Relaxed structures from a DFT study of the intrinsic stacking fault on (111) in a random zinc-blende InP0.25As0.75 alloy

They can include metastable forms and reference structures, such as a clean host or a free molecule. Learned potentials proposed many of the starting structures, and made any amorphous part.

The alloy (54 As, 72 In and 18 P atoms), relaxed in r2SCAN:
144
Lattice="12.8526 -7.4205 0 0 14.8409 0 -2.1421 1.2367 21.0081" pbc="T T T"
In 6.383 -1.241 0.424
In 8.608 2.49 0.436
In 10.71 6.129 0.419
In 2.153 6.173 0.449
In 6.421 6.164 0.444
In -0.042 9.936 0.42
In 2.2 -1.194 0.497
In 10.692 -1.233 0.451
In 4.298 2.41 0.456
In 0.001 2.467 0.459
In 4.326 9.923 0.48
In 8.513 9.917 0.479
As 6.393 -1.251 3.083
As 10.681 -1.253 3.096
P 2.174 -1.234 3.084
As 4.271 2.448 3.104
As 0.002 2.46 3.104
As 8.577 2.472 3.085
As 2.149 6.18 3.095
As 6.43 6.213 3.085
As 10.731 6.192 3.069
As 0.016 9.915 3.065
P 4.297 9.915 3.064
P 8.54 9.897 3.06
In 10.651 -3.76 3.932
In -0.011 7.423 3.945
In 4.279 7.493 3.926
In 8.59 7.48 3.927
In 6.424 11.083 3.913
In 2.197 11.164 3.892
In 4.241 -0.03 4.018
In 8.539 -0.007 4.001
In 2.14 3.707 4.027
In 6.422 3.721 3.95
In 10.72 3.721 3.978
In 0.066 14.801 3.951
As 2.148 11.154 6.542
As 6.43 -3.688 6.554
As 10.712 -3.714 6.573
As 0.043 0.013 6.604
P 4.271 0.015 6.592
P 8.534 0.001 6.575
P 2.148 3.682 6.6
As 6.406 3.683 6.58
As 10.711 3.697 6.61
As -0.017 7.408 6.581
As 4.277 7.416 6.567
As 8.59 7.442 6.573
In 4.284 -2.417 7.421
In 8.578 -2.421 7.428
In 6.408 1.18 7.421
In 10.643 1.191 7.443
In 0.047 4.908 7.433
In 4.236 4.916 7.434
In 8.549 4.951 7.444
In 2.135 8.674 7.442
In 10.737 -6.178 7.515
In 2.2 1.265 7.499
In 6.426 8.668 7.452
In 0.009 12.371 7.498
P 10.765 -6.189 10.088
As 4.265 -2.458 10.058
As 8.588 -2.481 10.07
P 2.137 1.239 10.083
As 6.391 1.233 10.068
As 10.707 1.24 10.084
As 0.004 4.91 10.08
As 4.269 4.912 10.078
As 8.588 4.967 10.078
As 2.127 8.67 10.079
As 6.45 8.654 10.085
P 0.008 12.401 10.067
In 8.646 -4.984 10.924
In 2.102 -1.2 10.898
In 8.547 2.479 10.949
In 10.764 6.216 10.905
In 4.289 9.899 10.947
In -0.009 9.977 10.925
In 6.428 -1.248 10.951
In 10.727 -1.239 10.993
In 0.025 2.422 10.969
In 4.224 2.434 11.011
In 2.138 6.179 10.965
In 6.414 6.168 10.961
As 2.132 -1.196 13.541
As 10.728 6.21 13.548
As 8.599 -4.936 13.564
P 10.728 -1.258 13.562
As 6.43 -1.218 13.582
P 0.024 2.485 13.552
P 4.261 2.472 13.595
As 8.544 2.465 13.587
As 2.133 6.142 13.603
As 6.399 6.159 13.601
As -0.013 9.901 13.566
As 4.277 9.887 13.586
In 6.429 -3.703 14.448
In 10.779 -3.695 14.395
In 4.277 0.049 14.443
In 8.635 -0.039 14.42
In 0 0.075 14.435
In -0.04 7.394 14.411
In 8.563 7.414 14.442
In 2.137 11.163 14.448
In 2.137 3.639 14.47
In 6.368 3.669 14.49
In 10.695 3.731 14.451
In 4.262 7.413 14.512
As 10.739 -3.712 17.039
As 0.023 7.402 17.049
As 0.023 0.03 17.072
As 4.269 0.024 17.09
As 8.571 0.004 17.056
P 2.168 3.696 17.054
P 6.394 3.72 17.066
As 10.69 3.721 17.091
P 4.279 7.384 17.079
As 8.543 7.397 17.081
As 2.159 11.135 17.087
As 6.41 11.12 17.087
In 8.578 -2.483 17.947
In 10.729 1.224 17.949
In 6.424 1.295 17.914
In 0.068 4.909 17.915
In 4.273 4.933 17.889
In 2.191 8.628 17.922
In 6.367 8.62 17.935
In 10.703 8.65 17.948
In 4.288 -2.454 18.029
In 2.143 1.303 18.007
In 8.497 4.911 17.975
In 0.003 12.383 17.964
As 4.286 4.921 20.547
P 4.276 -2.453 20.615
As 8.55 -2.484 20.593
P 2.146 1.232 20.589
As 6.407 1.243 20.559
As 10.708 1.247 20.589
As 0.024 4.921 20.563
P 8.552 4.939 20.56
As 10.727 8.637 20.592
As 2.152 8.678 20.572
As 6.419 8.66 20.58
As 0.016 12.398 20.611

The alloy (54 As, 72 In and 18 P atoms), relaxed in r2SCAN:
144
Lattice="12.8526 -7.4205 0 0 14.8409 0 0 -2.4735 21.008" pbc="T T T"
In 8.507 -4.914 0.445
In 2.202 -1.196 0.435
In 6.378 -1.249 0.419
In 10.704 -1.238 0.448
In 4.304 2.405 0.446
In 8.61 2.5 0.43
In 12.818 2.52 0.425
In 2.156 6.182 0.437
In 12.836 -4.952 0.456
In 10.704 6.128 0.473
In 6.419 6.163 0.506
In 4.332 9.929 0.494
As 8.532 -4.96 3.098
As 12.826 -4.964 3.1
As 6.4 -1.256 3.077
As 2.157 -1.242 3.085
As 10.709 -1.245 3.093
As 4.296 2.459 3.093
As 8.582 2.516 3.075
As 2.169 6.192 3.078
P 6.43 6.193 3.082
P 10.693 6.172 3.056
As 0.014 9.92 3.073
P 4.312 9.889 3.083
In 12.801 -7.476 3.924
In 8.553 0.015 3.932
In 6.423 3.772 3.933
In 8.57 7.363 3.897
In 4.338 7.451 3.91
In 2.21 11.1 3.943
In 6.375 -3.733 4.009
In 10.681 -3.721 4.01
In 4.285 -0.006 4.039
In 2.138 3.701 3.953
In 10.731 3.771 3.956
In 0.01 7.433 3.953
As 8.574 7.44 6.543
P 6.411 -3.691 6.585
P 10.678 -3.712 6.582
As 0.004 -0.006 6.567
P 4.291 -0.03 6.609
As 8.543 -0.026 6.566
As 2.128 3.692 6.588
As 6.42 3.7 6.572
As 10.731 3.731 6.594
As 0.002 7.408 6.591
As 4.291 7.445 6.554
As 2.187 11.146 6.598
In 10.722 -6.136 7.426
In 8.548 -2.528 7.415
In 12.787 -2.516 7.439
In 2.188 1.194 7.439
In 6.379 1.202 7.44
In 10.69 1.232 7.439
In 4.278 4.962 7.445
In 6.431 8.717 7.415
In 4.342 -2.447 7.503
In 8.564 4.96 7.457
In 2.147 8.663 7.496
In 0.031 12.375 7.517
As 10.73 -6.188 10.068
P 4.278 -2.469 10.087
As 8.53 -2.473 10.064
As 12.846 -2.465 10.08
As 2.144 1.202 10.085
As 6.408 1.205 10.082
As 10.728 1.258 10.074
As 8.59 4.948 10.088
As 4.267 4.964 10.081
P 2.146 8.695 10.065
As 6.407 8.678 10.054
P 0.054 12.366 10.091
In 8.57 -4.956 10.948
In 10.685 -1.229 10.947
In 6.429 6.194 10.945
In 10.787 6.15 10.925
In 2.129 6.27 10.924
In 0.05 9.929 10.904
In 4.242 9.932 10.898
In 2.167 -1.287 10.972
In 6.366 -1.274 11.014
In 0.015 2.475 10.993
In 4.278 2.472 10.967
In 8.555 2.459 10.961
As 0.018 9.917 13.547
As 4.275 9.93 13.542
As 8.576 -4.937 13.58
P 2.17 -1.229 13.555
P 6.407 -1.24 13.597
As 10.685 -1.248 13.585
As 4.278 2.431 13.605
As 8.543 2.444 13.601
P 0.02 2.451 13.563
As 2.128 6.186 13.564
As 6.422 6.174 13.584
As 10.744 6.191 13.565
In 10.777 -3.751 14.417
In 6.424 -3.665 14.437
In 0.073 0.013 14.394
In 12.835 0.018 14.448
In 2.105 3.682 14.416
In 10.705 3.701 14.44
In 4.279 7.446 14.443
In 2.143 11.202 14.438
In 4.283 -0.072 14.471
In 8.512 -0.044 14.498
In 6.407 3.702 14.512
In 8.573 7.421 14.452
As 0.03 -0.002 17.037
As 6.416 -3.683 17.082
As 10.712 -3.7 17.052
P 4.311 -0.006 17.054
P 8.538 0.013 17.076
As 12.827 0.014 17.087
As 2.169 3.694 17.057
P 6.422 3.677 17.079
As 10.678 3.688 17.079
As 4.3 7.418 17.079
As 8.551 7.403 17.092
As 2.158 11.162 17.077
In 10.72 -6.189 17.931
In 8.567 -2.414 17.923
In 2.208 1.199 17.922
In 6.415 1.23 17.895
In 0.019 4.938 17.945
In 4.341 4.917 17.934
In 12.831 4.94 17.95
In 4.29 -2.405 17.989
In 10.642 1.208 17.985
In 8.506 4.903 17.954
In 2.147 8.666 17.953
In 6.424 8.679 18.014
As 10.688 -6.19 20.572
P 4.297 -2.476 20.567
As 8.551 -2.467 20.572
As 12.851 -2.456 20.584
As 2.161 1.208 20.571
As 6.427 1.226 20.553
P 10.702 1.24 20.572
As 8.556 4.94 20.605
As 12.849 4.926 20.595
As 4.309 4.97 20.588
As 2.165 8.675 20.596
P 6.409 8.679 20.597

The alloy (54 As, 72 In and 18 P atoms), relaxed in r2SCAN:
144
Lattice="12.8526 -7.4205 0 0 14.8409 0 2.1421 1.2367 21.0081" pbc="T T T"
In 2.202 -1.196 0.423
In 8.598 2.494 0.446
In 12.812 2.513 0.429
In 10.706 6.132 0.418
In 4.326 9.922 0.416
In 12.847 -4.955 0.502
In 6.395 -1.243 0.476
In 10.698 -1.225 0.463
In 4.314 2.413 0.452
In 2.146 6.184 0.451
In 6.414 6.152 0.453
In 8.513 9.919 0.484
P 12.835 -4.946 3.077
P 6.438 -1.246 3.071
As 10.681 -1.249 3.11
As 4.294 2.449 3.099
As 8.556 2.463 3.097
As 12.845 2.476 3.08
As 2.117 6.165 3.097
As 6.429 6.172 3.097
As 10.717 6.212 3.066
As 4.315 9.905 3.062
P 8.564 9.915 3.066
As 2.175 13.631 3.072
In 10.704 -3.765 3.905
In 2.095 3.658 3.937
In 8.562 7.487 3.916
In 12.875 7.476 3.929
In 2.155 11.143 3.941
In 6.475 11.164 3.915
In 4.355 -0.039 3.975
In 8.511 -0.026 3.992
In 12.829 -0.002 4.006
In 6.424 3.704 4.031
In 10.702 3.729 3.963
In 4.276 7.419 3.953
As 10.713 -3.692 6.549
As 4.331 0.013 6.621
P 8.549 0.018 6.574
P 12.823 0.003 6.579
As 2.149 3.706 6.576
P 6.432 3.681 6.604
As 10.69 3.686 6.589
As 4.269 7.407 6.587
As 8.563 7.414 6.559
As 12.873 7.439 6.574
As 2.144 11.117 6.583
As 6.432 11.156 6.558
In 8.571 -2.411 7.417
In 12.862 -2.423 7.422
In 10.688 1.177 7.412
In 4.333 4.909 7.44
In 8.518 4.918 7.436
In 12.84 4.947 7.441
In 2.077 8.618 7.441
In 6.423 8.671 7.443
In 2.166 1.242 7.517
In 6.488 1.265 7.505
In 10.709 8.666 7.452
In 4.286 12.367 7.502
As 8.546 -2.455 10.055
As 12.868 -2.482 10.065
P 2.191 1.232 10.091
P 6.419 1.239 10.088
As 10.668 1.232 10.062
As 4.284 4.911 10.085
As 8.547 4.913 10.079
As 12.872 4.965 10.076
As 2.136 8.663 10.081
As 6.408 8.669 10.081
As 10.731 8.653 10.084
P 4.285 12.4 10.07
In 12.926 -4.984 10.926
In 6.382 -1.201 10.898
In 10.71 -1.248 10.949
In 12.824 2.476 10.943
In 8.571 9.901 10.944
In 4.273 9.976 10.929
In 2.191 13.637 10.909
In 4.306 2.421 10.97
In 8.507 2.436 11.013
In 2.152 6.183 10.989
In 6.418 6.179 10.969
In 10.697 6.166 10.958
As 6.42 -1.197 13.542
As 12.888 -4.937 13.567
As 10.72 -1.22 13.58
P 4.311 2.486 13.553
P 8.549 2.475 13.597
As 12.829 2.461 13.581
As 6.421 6.143 13.607
P 2.16 6.165 13.559
As 10.689 6.156 13.598
As 4.277 9.9 13.57
As 8.569 9.889 13.583
As 2.165 13.632 13.552
In 8.567 0.05 14.436
In 12.92 -0.04 14.425
In 4.29 0.078 14.44
In 2.215 3.73 14.393
In 4.245 7.391 14.412
In 12.85 7.412 14.445
In 2.125 11.15 14.442
In 10.719 -3.703 14.451
In 6.423 3.639 14.473
In 10.658 3.667 14.492
In 8.554 7.414 14.505
In 6.429 11.162 14.45
As 2.169 3.715 17.037
As 10.698 -3.72 17.092
As 4.307 0.037 17.078
As 8.559 0.026 17.081
As 12.851 0.003 17.062
P 6.447 3.698 17.059
P 10.68 3.717 17.069
As 4.302 7.395 17.051
P 8.565 7.384 17.071
As 12.822 7.396 17.085
As 2.111 11.139 17.08
As 6.449 11.134 17.089
In 2.126 1.238 17.942
In 10.706 1.294 17.926
In 4.347 4.906 17.934
In 8.558 4.934 17.878
In 2.158 8.646 17.945
In 6.474 8.62 17.912
In 10.646 8.621 17.941
In 4.279 12.378 17.938
In 12.865 -2.482 17.959
In 8.579 -2.445 18.027
In 6.442 1.303 18.007
In 12.78 4.911 17.985
As 8.574 4.923 20.532
As 12.838 -2.481 20.608
P 8.57 -2.44 20.613
As 2.147 1.231 20.584
P 6.456 1.232 20.588
As 10.69 1.243 20.576
As 4.302 4.917 20.588
P 12.834 4.937 20.572
As 2.136 8.672 20.584
As 6.437 8.664 20.559
As 10.693 8.66 20.588
As 4.288 12.389 20.578

The alloy (54 As, 72 In and 18 P atoms), relaxed in r2SCAN:
144
Lattice="12.8526 -7.4205 0 0 14.8409 0 0 -2.4735 21.0076" pbc="T T T"
In 8.524 -2.494 0.425
In 2.199 1.187 0.438
In 6.371 1.209 0.416
In 10.693 1.287 0.422
In 0.003 4.937 0.439
In 8.597 4.915 0.414
In 12.794 4.912 0.396
In 4.307 4.954 0.422
In 2.154 8.672 0.425
In 10.711 -6.183 0.501
In 4.326 -2.435 0.481
In 6.424 8.732 0.498
As 0.001 12.374 3.045
P 10.693 -6.173 3.081
P 4.303 -2.475 3.077
As 8.543 -2.517 3.077
As 12.843 -2.495 3.085
As 2.153 1.202 3.084
As 6.394 1.209 3.065
As 10.714 1.248 3.066
As 4.301 4.968 3.062
As 8.576 4.973 3.061
As 2.171 8.685 3.069
P 6.433 8.706 3.082
In 12.792 -7.401 3.92
In 8.566 -0.018 3.924
In 2.162 3.7 3.945
In 6.435 3.701 3.94
In 0.021 7.425 3.95
In 4.345 7.462 3.925
In 8.557 7.489 3.898
In 2.188 11.18 3.936
In 10.698 -3.762 3.98
In 6.368 -3.72 3.986
In 4.281 -0.076 4.011
In 10.72 3.726 3.973
P 6.406 -3.69 6.575
P 10.683 -3.719 6.565
As 0.003 0.009 6.571
P 4.292 -0.044 6.593
As 8.551 -0.035 6.567
As 2.135 3.688 6.587
As 6.421 3.684 6.583
As 10.729 3.722 6.612
As 0 7.406 6.594
As 4.292 7.445 6.573
As 8.568 7.461 6.551
As 2.18 11.161 6.599
In 10.721 -6.129 7.439
In 8.552 -2.538 7.404
In 12.79 -2.522 7.43
In 2.197 1.191 7.437
In 6.381 1.184 7.438
In 4.282 4.956 7.449
In 8.561 4.967 7.444
In 6.426 8.727 7.429
In 4.342 -2.45 7.505
In 10.69 1.224 7.453
In 2.143 8.671 7.49
In 0.025 12.386 7.518
As 10.73 -6.189 10.078
P 4.278 -2.473 10.087
As 8.532 -2.481 10.057
As 12.848 -2.47 10.073
As 2.149 1.199 10.084
As 6.408 1.194 10.081
As 10.728 1.251 10.085
As 8.588 4.95 10.079
As 4.269 4.958 10.085
P 2.143 8.697 10.061
As 6.404 8.679 10.066
P 0.05 12.368 10.092
In 10.687 -1.239 10.946
In 10.783 6.149 10.929
In 6.43 6.192 10.947
In 2.129 6.27 10.917
In 0.048 9.93 10.906
In 4.237 9.931 10.903
In 8.569 -4.956 10.956
In 2.166 -1.289 10.971
In 6.368 -1.282 11.013
In 0.019 2.474 10.992
In 4.282 2.467 10.971
In 8.553 2.46 10.953
As 4.271 9.937 13.546
As 8.577 -4.928 13.587
P 2.168 -1.225 13.553
P 6.405 -1.241 13.595
As 10.689 -1.248 13.584
As 4.281 2.433 13.61
As 8.543 2.449 13.595
P 0.022 2.457 13.562
As 2.13 6.192 13.559
As 6.423 6.179 13.586
As 10.741 6.197 13.569
As 0.016 9.924 13.55
In 6.421 -3.663 14.443
In 10.78 -3.749 14.426
In 0.072 0.019 14.391
In 12.838 0.022 14.445
In 2.107 3.686 14.413
In 10.702 3.705 14.444
In 4.279 7.452 14.443
In 2.139 11.209 14.443
In 4.282 -0.073 14.47
In 8.513 -0.043 14.484
In 6.412 3.706 14.513
In 8.571 7.429 14.455
As 0.032 0 17.034
As 6.412 -3.689 17.089
As 10.715 -3.708 17.063
P 4.309 -0.021 17.055
P 8.537 0.002 17.06
As 12.828 0.008 17.085
As 2.172 3.691 17.054
P 6.43 3.674 17.081
As 10.673 3.684 17.084
As 4.3 7.421 17.081
As 8.548 7.41 17.096
As 2.151 11.164 17.081
In 10.724 -6.198 17.938
In 8.565 -2.419 17.916
In 2.212 1.197 17.916
In 6.417 1.219 17.873
In 0.024 4.934 17.943
In 4.344 4.917 17.918
In 12.823 4.947 17.946
In 2.143 8.669 17.946
In 4.287 -2.417 17.999
In 10.637 1.196 17.967
In 8.508 4.916 17.955
In 6.421 8.678 18.026
As 6.434 1.215 20.519
P 10.689 1.228 20.542
As 10.698 -6.192 20.574
P 4.29 -2.494 20.574
As 8.553 -2.47 20.557
As 12.847 -2.462 20.575
As 2.164 1.209 20.557
As 12.85 4.945 20.583
As 4.316 4.97 20.56
As 8.551 4.956 20.6
As 2.162 8.692 20.581
P 6.404 8.679 20.605

The alloy (54 As, 72 In and 18 P atoms), relaxed in r2SCAN:
144
Lattice="12.8526 -7.4205 0 0 14.8409 0 2.1421 1.2367 21.0083" pbc="T T T"
In 8.523 -2.479 0.419
In 12.864 -2.476 0.439
In 2.194 1.19 0.426
In 6.382 1.214 0.429
In 10.69 1.276 0.441
In 4.315 4.945 0.435
In 8.587 4.907 0.424
In 12.791 4.912 0.398
In 2.149 8.663 0.435
In 4.32 -2.435 0.457
In 6.424 8.723 0.481
In 10.71 8.652 0.488
As 12.846 4.959 3.047
P 4.294 12.371 3.045
As 8.542 -2.488 3.07
As 12.858 -2.483 3.083
As 2.147 1.208 3.069
As 6.412 1.219 3.085
As 10.707 1.229 3.09
As 4.316 4.954 3.08
As 8.557 4.963 3.072
As 2.164 8.669 3.082
P 6.434 8.693 3.059
P 10.689 8.658 3.066
In 10.699 -3.759 3.918
In 2.166 3.696 3.95
In 4.352 7.453 3.925
In 8.554 7.484 3.894
In 12.795 7.452 3.921
In 6.365 11.118 3.914
In 2.188 11.178 3.911
In 4.282 -0.068 3.971
In 8.558 -0.012 4.007
In 12.867 0.002 4.002
In 6.435 3.693 4.017
In 10.709 3.718 3.957
As 8.555 7.412 6.55
As 10.714 -3.686 6.564
As 4.317 0.006 6.623
P 8.563 0.02 6.59
P 12.832 0.003 6.581
As 2.163 3.713 6.593
P 6.438 3.678 6.598
As 10.693 3.682 6.591
As 4.286 7.407 6.571
As 12.859 7.439 6.574
As 2.147 11.13 6.565
As 6.409 11.15 6.565
In 8.56 -2.416 7.41
In 12.87 -2.42 7.428
In 10.701 1.177 7.424
In 4.349 4.914 7.445
In 8.521 4.916 7.434
In 12.84 4.949 7.44
In 2.093 8.625 7.42
In 2.157 1.242 7.515
In 6.486 1.261 7.493
In 6.424 8.67 7.457
In 10.698 8.666 7.451
In 4.276 12.367 7.521
As 8.543 -2.456 10.052
As 12.873 -2.479 10.071
P 2.188 1.233 10.09
P 6.418 1.238 10.079
As 10.676 1.232 10.071
As 4.294 4.915 10.089
As 8.551 4.913 10.078
As 12.875 4.966 10.075
As 2.144 8.666 10.065
As 6.413 8.669 10.091
As 10.729 8.655 10.084
P 4.283 12.403 10.083
In 12.924 -4.981 10.927
In 10.708 -1.251 10.949
In 6.383 -1.198 10.901
In 12.835 2.477 10.943
In 8.573 9.904 10.95
In 4.274 9.975 10.93
In 2.188 13.641 10.915
In 4.306 2.421 10.964
In 8.507 2.433 11.007
In 2.159 6.189 10.987
In 6.426 6.18 10.978
In 10.699 6.167 10.956
As 6.413 -1.197 13.545
P 4.307 2.481 13.548
As 12.881 -4.938 13.568
As 10.715 -1.224 13.582
P 8.545 2.468 13.591
As 12.831 2.459 13.581
As 6.421 6.14 13.615
P 2.16 6.165 13.557
As 10.683 6.155 13.596
As 4.271 9.898 13.569
As 8.564 9.887 13.588
As 2.157 13.631 13.557
In 8.563 0.046 14.439
In 12.919 -0.042 14.422
In 4.283 0.076 14.444
In 2.212 3.728 14.388
In 4.245 7.392 14.416
In 12.842 7.412 14.447
In 2.124 11.15 14.449
In 6.422 11.16 14.447
In 10.714 -3.705 14.458
In 6.421 3.634 14.468
In 10.654 3.665 14.481
In 8.552 7.414 14.514
As 2.177 3.715 17.032
As 10.696 -3.718 17.098
As 4.301 0.037 17.083
As 8.558 0.024 17.086
As 12.858 0.005 17.06
P 6.452 3.693 17.052
P 10.682 3.718 17.057
As 4.312 7.405 17.055
P 8.572 7.388 17.081
As 12.818 7.394 17.087
As 2.116 11.144 17.087
As 6.445 11.134 17.085
In 12.87 -2.484 17.944
In 2.117 1.239 17.939
In 10.71 1.297 17.91
In 4.358 4.912 17.916
In 8.559 4.932 17.869
In 2.164 8.65 17.942
In 6.485 8.628 17.92
In 4.284 12.38 17.947
In 8.569 -2.45 18.025
In 6.436 1.299 18.001
In 12.778 4.907 17.979
In 10.653 8.626 17.952
As 10.696 1.247 20.55
As 8.575 4.921 20.515
P 8.55 -2.453 20.602
As 12.842 -2.479 20.581
As 2.14 1.231 20.574
P 6.438 1.224 20.577
As 4.31 4.923 20.557
P 12.826 4.93 20.558
As 2.131 8.671 20.574
As 6.452 8.671 20.564
As 10.694 8.656 20.595
As 4.297 12.393 20.582

The alloy (54 As, 72 In and 18 P atoms), relaxed in r2SCAN:
144
Lattice="12.8526 -7.4205 0 0 14.8409 0 -2.1421 1.2367 21.008" pbc="T T T"
In 8.528 -2.482 0.416
In 2.196 1.193 0.449
In 6.378 1.204 0.428
In 10.687 1.281 0.431
In 0.018 4.933 0.44
In 4.301 4.947 0.432
In 8.596 4.913 0.416
In 12.789 4.915 0.398
In 2.155 8.667 0.423
In 4.32 -2.429 0.47
In 10.713 8.65 0.488
In 6.428 8.723 0.482
As -0.012 12.385 3.047
P 4.294 -2.462 3.062
As 8.553 -2.495 3.065
As 2.144 1.215 3.099
As 6.404 1.201 3.081
As 10.702 1.239 3.079
As 0.014 4.918 3.086
As 4.288 4.956 3.076
As 8.575 4.975 3.062
As 2.174 8.677 3.066
P 6.439 8.691 3.063
P 10.696 8.655 3.066
In 10.704 -3.769 3.925
In 6.435 3.7 3.935
In 0.017 7.418 3.942
In 4.353 7.455 3.921
In 8.564 7.492 3.905
In 6.373 11.118 3.911
In 2.177 11.182 3.903
In -0.063 14.869 3.947
In 4.272 -0.063 4.012
In 8.564 -0.018 3.993
In 2.163 3.695 4.018
In 10.714 3.72 3.973
As 6.418 -3.681 6.56
As 10.723 -3.714 6.575
As 0.019 0.026 6.605
P 4.276 0.008 6.594
P 8.544 -0.003 6.575
P 2.155 3.68 6.599
As 6.411 3.675 6.575
As 10.707 3.697 6.611
As -0.009 7.403 6.585
As 4.288 7.406 6.568
As 8.583 7.443 6.563
As 2.143 11.164 6.557
In 4.279 -2.415 7.441
In 8.581 -2.424 7.42
In 6.415 1.173 7.419
In 10.651 1.19 7.442
In 0.056 4.905 7.44
In 4.244 4.908 7.437
In 8.545 4.953 7.442
In 2.143 8.675 7.434
In 10.721 -6.172 7.528
In 2.197 1.26 7.484
In 6.425 8.671 7.453
In -0.002 12.381 7.498
P 10.754 -6.185 10.098
As 4.26 -2.455 10.074
As 8.588 -2.481 10.065
P 2.133 1.237 10.073
As 6.391 1.232 10.067
As 10.708 1.242 10.082
As 0.005 4.911 10.086
As 4.267 4.91 10.08
As 8.585 4.969 10.077
As 2.129 8.671 10.074
As 6.448 8.657 10.085
P 0.001 12.407 10.067
In 8.639 -4.979 10.933
In 2.095 -1.196 10.903
In 8.546 2.479 10.945
In 10.758 6.218 10.911
In -0.008 9.979 10.92
In 6.43 -1.248 10.954
In 10.726 -1.238 10.991
In 0.024 2.42 10.965
In 4.221 2.43 11.007
In 2.139 6.181 10.968
In 6.412 6.17 10.96
In 4.288 9.898 10.95
As 2.132 -1.197 13.546
P 0.028 2.481 13.549
As 8.6 -4.937 13.572
P 10.733 -1.258 13.56
As 6.437 -1.222 13.586
P 4.264 2.467 13.591
As 8.549 2.461 13.584
As 2.14 6.141 13.607
As 6.404 6.156 13.599
As 10.73 6.208 13.554
As -0.008 9.899 13.561
As 4.283 9.884 13.589
In 10.785 -3.694 14.389
In 4.281 0.045 14.441
In 8.639 -0.041 14.425
In 0 0.076 14.443
In 10.698 3.728 14.447
In -0.035 7.393 14.412
In 8.563 7.412 14.446
In 2.14 11.16 14.446
In 6.43 -3.704 14.458
In 2.141 3.635 14.467
In 6.371 3.665 14.483
In 4.27 7.411 14.515
As 10.74 -3.707 17.032
As 0.01 0.037 17.082
As 4.266 0.025 17.088
As 8.571 0.005 17.061
P 2.167 3.693 17.052
P 6.392 3.719 17.059
As 10.683 3.72 17.087
As 0.025 7.405 17.053
P 4.284 7.385 17.082
As 8.532 7.396 17.086
As 2.155 11.135 17.084
As 6.405 11.126 17.098
In 8.582 -2.484 17.942
In 10.73 1.226 17.948
In 6.42 1.296 17.908
In 0.07 4.91 17.909
In 4.272 4.932 17.88
In 2.199 8.628 17.917
In 6.366 8.628 17.947
In 10.683 8.661 17.943
In -0.003 12.382 17.948
In 4.277 -2.449 18.029
In 2.143 1.3 18.002
In 8.492 4.908 17.97
As 6.411 1.244 20.546
As 0.026 4.916 20.549
As 4.29 4.922 20.529
P 8.545 4.932 20.548
As 10.715 -6.187 20.579
P 4.264 -2.451 20.608
As 8.562 -2.482 20.579
P 2.147 1.225 20.579
As 10.702 1.246 20.581
As 2.173 8.672 20.559
As 6.412 8.66 20.589
As 0.015 12.4 20.583
